Relaxed surfaces of V3GaC (Cmcm)

Miller indices refer to the conventional cell with roughly a = 3.0 Å, b = 10.3 Å, c = 8.0 Å. A slab's termination, or an adsorbate's site, needn't be the most stable one. Unless it was free, the lattice is the bulk crystal's, which may come from another functional.

A (010) slab with Ga2 beyond the crystal's formula (4 C, 6 Ga and 12 V atoms), relaxed in r2SCAN:
22
Lattice="2.9711 0 0 0 7.9382 0 0 0 24.8214" pbc="T T F"
Ga 0 5.954 7.285
Ga 1.486 1.985 7.379
V 1.486 4.3 8.572
V 1.486 7.607 8.572
V 0 1.985 9.536
C 0 0.001 9.844
C 0 3.968 9.844
V 0 5.954 10.265
V 1.486 0.316 11.168
V 1.486 3.654 11.168
Ga 0 1.985 12.443
Ga 1.486 5.954 12.378
V 0 4.285 13.653
V 0 7.623 13.653
V 1.486 1.985 14.557
C 1.486 -0.001 14.977
C 1.486 3.97 14.977
V 1.486 5.954 15.285
V 0 0.331 16.249
V 0 3.638 16.249
Ga 0 5.954 17.442
Ga 1.486 1.985 17.537

A (010) slab with Ga2V2 beyond the crystal's formula (8 C, 10 Ga and 26 V atoms), relaxed in r2SCAN:
44
Lattice="5.9421 0 0 0 7.9382 0 0 0 27.2104" pbc="T T F"
Ga 3.059 5.953 8.514
Ga 5.855 5.953 8.516
Ga 1.486 1.984 8.576
V 4.46 1.984 8.649
V 1.485 4.304 9.745
V 1.485 7.603 9.745
V 4.458 4.171 9.77
V 4.458 7.734 9.771
V 3.007 1.984 10.617
V 5.91 1.984 10.623
C 2.96 0.011 11.05
C 2.96 3.957 11.05
C 0.012 0.009 11.055
C 0.012 3.96 11.055
V 2.972 5.953 11.433
V 5.941 5.953 11.462
V 1.488 0.279 12.366
V 4.455 0.304 12.391
V 1.488 3.69 12.366
V 4.455 3.665 12.391
Ga 0.018 1.984 13.632
Ga 2.953 1.984 13.632
Ga 1.504 5.954 13.579
Ga 4.438 5.954 13.578
V 2.969 4.248 14.845
V 0.002 4.273 14.82
V 0.002 7.634 14.819
V 2.969 7.659 14.845
V 4.458 1.985 15.748
V 1.484 1.985 15.777
C 1.497 3.981 16.16
C 4.445 3.979 16.156
C 1.497 7.927 16.16
C 4.445 7.929 16.156
V 1.45 5.954 16.593
V 4.488 5.954 16.587
V 5.94 0.204 17.44
V 5.94 3.767 17.441
V 2.972 0.335 17.466
V 2.972 3.634 17.465
Ga 2.971 5.954 18.634
V 5.939 5.954 18.561
Ga 1.397 1.985 18.696
Ga 4.544 1.985 18.695

A (010) slab with Ga2 beyond the crystal's formula (8 C, 10 Ga and 24 V atoms), relaxed in r2SCAN:
42
Lattice="2.9711 0 0 0 15.8764 0 0 0 24.8214" pbc="T T F"
Ga 0 5.953 7.219
Ga 1.486 1.909 7.348
Ga 0 13.737 7.323
V 1.486 4.262 8.501
V 1.486 7.572 8.561
V 1.486 15.46 8.569
V 1.486 12.137 8.678
V 0 1.938 9.496
V 0 9.903 9.582
C 0 3.931 9.775
C 0 7.898 9.793
C 0 15.829 9.825
C 0 11.867 9.943
V 0 5.912 10.209
V 0 13.855 10.299
V 1.486 0.286 11.144
V 1.486 3.67 11.112
V 1.486 8.281 11.069
V 1.486 11.586 11.252
Ga 1.486 6.01 12.335
Ga 0 1.981 12.393
Ga 1.486 13.896 12.429
Ga 0 9.867 12.486
V 0 4.29 13.569
V 0 12.206 13.709
V 0 15.59 13.677
V 0 7.596 13.752
V 1.486 2.021 14.522
V 1.486 9.964 14.613
C 1.486 4.009 14.878
C 1.486 0.047 14.996
C 1.486 7.978 15.029
C 1.486 11.945 15.047
V 1.486 5.973 15.24
V 1.486 13.938 15.326
V 0 3.739 16.143
V 0 0.417 16.252
V 0 8.304 16.261
V 0 11.615 16.32
Ga 1.486 2.14 17.499
Ga 0 13.967 17.474
Ga 1.486 9.924 17.602

A (010) slab with Ga4V2 beyond the crystal's formula (8 C, 12 Ga and 26 V atoms), relaxed in r2SCAN:
46
Lattice="2.9711 0 0 0 15.8764 0 0 0 27.2104" pbc="T T F"
V 0 8.324 7.725
Ga 0 5.9 8.42
Ga 1.486 10.237 8.425
Ga 0 13.989 8.453
Ga 1.486 2.069 8.6
V 1.486 7.749 9.638
V 1.486 4.345 9.849
V 1.486 12.41 9.813
V 1.486 15.622 9.762
V 0 9.927 10.614
V 0 2.026 10.768
C 0 0.037 11.044
C 0 7.973 11.047
C 0 11.925 11.022
C 0 4.003 11.098
V 0 6.01 11.467
V 0 13.935 11.455
V 1.486 11.554 12.31
V 1.486 0.333 12.383
V 1.486 3.662 12.399
V 1.486 8.269 12.379
Ga 1.486 5.951 13.573
Ga 0 9.925 13.638
Ga 1.486 13.879 13.551
Ga 0 1.997 13.659
V 0 7.608 14.832
V 0 12.214 14.812
V 0 15.543 14.827
V 0 4.322 14.901
V 1.486 9.866 15.744
V 1.486 1.942 15.756
C 1.486 11.874 16.112
C 1.486 3.951 16.189
C 1.486 7.903 16.163
C 1.486 15.84 16.166
V 1.486 13.851 16.443
V 1.486 5.95 16.597
V 0 0.255 17.448
V 0 3.466 17.398
V 0 11.532 17.362
V 0 8.128 17.572
Ga 0 13.808 18.61
Ga 1.486 1.888 18.757
Ga 0 5.639 18.785
Ga 1.486 9.976 18.79
V 1.486 7.552 19.485

A (010) slab with Ga6V4 beyond the crystal's formula (10 C, 16 Ga and 34 V atoms), relaxed in r2SCAN:
60
Lattice="2.9711 0 0 0 15.8764 0 0 0 29.907" pbc="T T F"
Ga 0 6.083 7.325
Ga 0 13.724 7.346
Ga 1.486 1.971 7.385
V 1.486 4.301 8.541
V 1.486 15.48 8.581
Ga 1.486 7.751 8.693
V 1.486 12.082 8.673
V 0 1.996 9.545
V 0 9.677 9.734
C 0 4.051 9.833
C 0 15.84 9.837
C 0 11.737 9.908
V 0 6.081 10.259
V 0 13.808 10.255
V 1.486 3.683 11.144
V 1.486 0.287 11.15
V 1.486 11.594 11.23
V 1.486 8.335 11.255
Ga 0 1.989 12.417
Ga 1.486 5.948 12.352
Ga 1.486 13.9 12.38
Ga 0 9.936 12.506
V 0 4.291 13.64
V 0 7.59 13.622
V 0 12.25 13.675
V 0 15.561 13.656
V 1.486 1.98 14.537
V 1.486 9.92 14.583
C 1.486 3.968 14.934
C 1.486 0 14.954
C 1.486 7.938 14.954
C 1.486 11.909 14.973
V 1.486 5.956 15.324
V 1.486 13.896 15.37
V 0 3.627 16.232
V 0 0.315 16.251
V 0 8.287 16.285
V 0 11.585 16.267
Ga 0 5.94 17.401
Ga 1.486 1.977 17.527
Ga 0 13.887 17.49
Ga 1.486 9.929 17.555
V 1.486 4.283 18.677
V 1.486 7.541 18.652
V 1.486 12.193 18.763
V 1.486 15.589 18.757
V 0 9.795 19.648
V 0 2.069 19.652
C 0 4.14 19.999
C 0 0.036 20.07
C 0 11.825 20.074
V 0 6.2 20.174
V 0 13.881 20.362
V 1.486 3.795 21.234
Ga 1.486 8.125 21.214
V 1.486 0.397 21.326
V 1.486 11.576 21.366
Ga 1.486 13.905 22.522
Ga 0 2.153 22.561
Ga 0 9.794 22.582

A (010) slab with Ga6V6 beyond the crystal's formula (6 C, 12 Ga and 24 V atoms), relaxed in r2SCAN:
42
Lattice="2.9711 0 0 0 15.8764 0 0 0 24.8214" pbc="T T F"
Ga 0 5.874 7.355
Ga 1.486 9.746 7.423
Ga 1.486 1.844 7.453
Ga 0 13.942 7.484
V 1.486 12.088 8.494
V 1.486 4.206 8.612
V 1.486 7.477 8.709
V 1.486 15.486 8.946
V 0 1.869 9.593
V 0 9.863 9.577
C 0 11.866 9.803
C 0 3.868 9.88
C 0 7.881 9.956
V 0 13.85 10.247
V 0 5.866 10.326
V 1.486 0.327 11.082
V 1.486 11.601 11.14
V 1.486 3.705 11.232
V 1.486 8.281 11.252
Ga 0 1.943 12.371
Ga 1.486 13.856 12.364
Ga 1.486 5.995 12.45
Ga 0 9.959 12.458
V 0 4.233 13.59
V 0 15.534 13.57
V 0 7.611 13.74
V 0 12.214 13.681
V 1.486 2.072 14.495
V 1.486 9.964 14.574
C 1.486 0.057 14.865
C 1.486 4.07 14.941
C 1.486 11.948 15.018
V 1.486 6.069 15.228
V 1.486 13.952 15.244
V 0 8.329 15.875
V 0 0.461 16.113
V 0 3.732 16.21
V 0 11.726 16.328
Ga 1.486 9.873 17.337
Ga 0 6.094 17.368
Ga 0 14.069 17.399
Ga 1.486 2.064 17.466

A (130) slab (8 C, 8 Ga and 24 V atoms), relaxed in RPBE:
40
Lattice="6.8603 0 0 0 8.0476 0 0 0 22.4232" pbc="T T F"
Ga 2.07 6.036 7.183
C 4.991 0.049 7.661
C 4.991 3.975 7.661
V 0.046 4.409 7.82
V 4.711 6.036 7.81
V 0.046 7.663 7.82
Ga 1.071 2.012 7.945
V 3.076 0.336 8.113
V 3.076 3.688 8.113
V 5.333 2.012 8.211
Ga 6.847 6.036 9.708
V 4.881 4.28 9.794
V 2.604 6.036 9.809
V 4.881 7.792 9.794
C 2.905 0.001 10.097
C 2.905 4.023 10.097
V 0.942 0.35 10.303
V 3.218 2.012 10.251
V 0.942 3.674 10.303
Ga 5.849 2.012 10.7
Ga 4.92 6.036 11.723
V 2.967 4.374 12.12
V 2.967 7.698 12.12
V 0.691 6.036 12.172
C 1.004 4.025 12.326
C 1.004 8.046 12.326
V 5.888 0.256 12.63
V 1.305 2.012 12.615
V 5.888 3.768 12.63
Ga 3.922 2.012 12.715
V 5.437 6.036 14.212
V 0.833 4.36 14.311
V 0.833 7.711 14.311
Ga 2.838 6.036 14.479
V 3.863 0.385 14.603
V 6.059 2.012 14.613
V 3.863 3.639 14.603
C 5.778 4.073 14.763
C 5.778 7.998 14.763
Ga 1.84 2.012 15.241

A (130) slab with CO added as an adsorbate (9 C, 8 Ga, 1 O and 24 V atoms), relaxed in RPBE with the first 20 atoms held:
42
Lattice="6.8603 0 0 0 8.0476 0 0 0 22.4232" pbc="T T F"
Ga 2.07 6.036 5.933
C 4.991 0.049 6.411
C 4.991 3.975 6.411
V 0.046 4.409 6.57
V 4.711 6.036 6.56
V 0.046 7.663 6.57
Ga 1.071 2.012 6.695
V 3.076 0.336 6.863
V 3.076 3.688 6.863
V 5.333 2.012 6.961
V 4.881 4.28 8.544
Ga 6.847 6.036 8.458
V 4.881 7.792 8.544
V 2.604 6.036 8.559
C 2.905 0.001 8.847
C 2.905 4.023 8.847
V 3.218 2.012 9.001
V 0.942 0.35 9.053
V 0.942 3.674 9.053
Ga 5.849 2.012 9.45
Ga 4.912 6.049 10.464
V 2.944 4.378 10.839
V 2.949 7.713 10.848
V 0.692 6.025 10.911
C 0.982 4.008 11.076
C 0.979 8.036 11.072
V 1.259 1.995 11.336
V 5.872 0.303 11.378
V 5.869 3.755 11.351
Ga 3.879 2.041 11.545
V 5.464 5.988 12.922
V 0.864 7.646 13.044
V 0.906 4.305 13.065
Ga 2.889 6.027 13.215
V 3.92 0.409 13.534
V 6.04 1.961 13.471
C 5.862 4.055 13.452
C 5.839 7.915 13.464
V 3.932 3.662 13.604
Ga 1.749 1.921 13.96
C 4.035 1.868 14.778
O 4.141 2.842 15.565

A (130) slab with CO added as an adsorbate (9 C, 8 Ga, 1 O and 24 V atoms), relaxed in RPBE with the first 20 atoms held:
42
Lattice="6.8603 0 0 0 8.0476 0 0 0 22.4232" pbc="T T F"
Ga 2.07 6.036 5.933
C 4.991 0.049 6.411
C 4.991 3.975 6.411
V 0.046 4.409 6.57
V 4.711 6.036 6.56
V 0.046 7.663 6.57
Ga 1.071 2.012 6.695
V 3.076 0.336 6.863
V 3.076 3.688 6.863
V 5.333 2.012 6.961
V 4.881 4.28 8.544
Ga 6.847 6.036 8.458
V 4.881 7.792 8.544
V 2.604 6.036 8.559
C 2.905 0.001 8.847
C 2.905 4.023 8.847
V 3.218 2.012 9.001
V 0.942 0.35 9.053
V 0.942 3.674 9.053
Ga 5.849 2.012 9.45
Ga 4.91 6.036 10.456
V 2.954 4.377 10.865
V 0.687 6.036 10.93
V 2.954 7.694 10.865
C 0.981 0.005 11.085
C 0.981 4.019 11.085
V 5.862 0.271 11.336
V 5.862 3.753 11.336
V 1.31 2.012 11.393
Ga 3.911 2.012 11.453
V 5.423 6.036 12.914
V 0.841 4.362 13.077
V 0.841 7.71 13.077
Ga 2.843 6.036 13.232
V 3.828 0.451 13.417
V 3.828 3.572 13.417
C 5.779 4.094 13.422
C 5.779 7.977 13.422
V 5.993 2.012 13.48
Ga 1.693 2.012 14.018
C 4.211 2.012 14.798
O 4.47 2.012 15.982

A (130) slab with CO added as an adsorbate (9 C, 8 Ga, 1 O and 24 V atoms), relaxed in RPBE with the first 20 atoms held:
42
Lattice="6.8603 0 0 0 8.0476 0 0 0 22.4232" pbc="T T F"
Ga 2.07 6.036 5.933
C 4.991 0.049 6.411
C 4.991 3.975 6.411
V 0.046 4.409 6.57
V 4.711 6.036 6.56
V 0.046 7.663 6.57
Ga 1.071 2.012 6.695
V 3.076 0.336 6.863
V 3.076 3.688 6.863
V 5.333 2.012 6.961
V 4.881 4.28 8.544
Ga 6.847 6.036 8.458
V 4.881 7.792 8.544
V 2.604 6.036 8.559
C 2.905 0.001 8.847
C 2.905 4.023 8.847
V 3.218 2.012 9.001
V 0.942 0.35 9.053
V 0.942 3.674 9.053
Ga 5.849 2.012 9.45
Ga 4.912 6.029 10.482
V 2.964 4.36 10.869
V 0.69 6.034 10.919
V 2.945 7.683 10.851
C 0.987 0.002 11.076
C 0.999 4.023 11.077
V 5.879 0.256 11.357
V 1.304 2.012 11.371
V 5.883 3.75 11.385
Ga 3.908 1.989 11.495
V 5.44 6.055 12.969
V 0.83 4.389 13.059
V 0.829 7.714 13.061
Ga 2.841 6.059 13.233
V 6.054 2.025 13.368
V 3.864 3.663 13.357
V 3.85 0.412 13.467
C 5.777 4.089 13.51
C 5.791 8.012 13.499
Ga 1.822 2.048 13.996
C 3.506 0.176 15.422
O 3.385 0.024 16.569
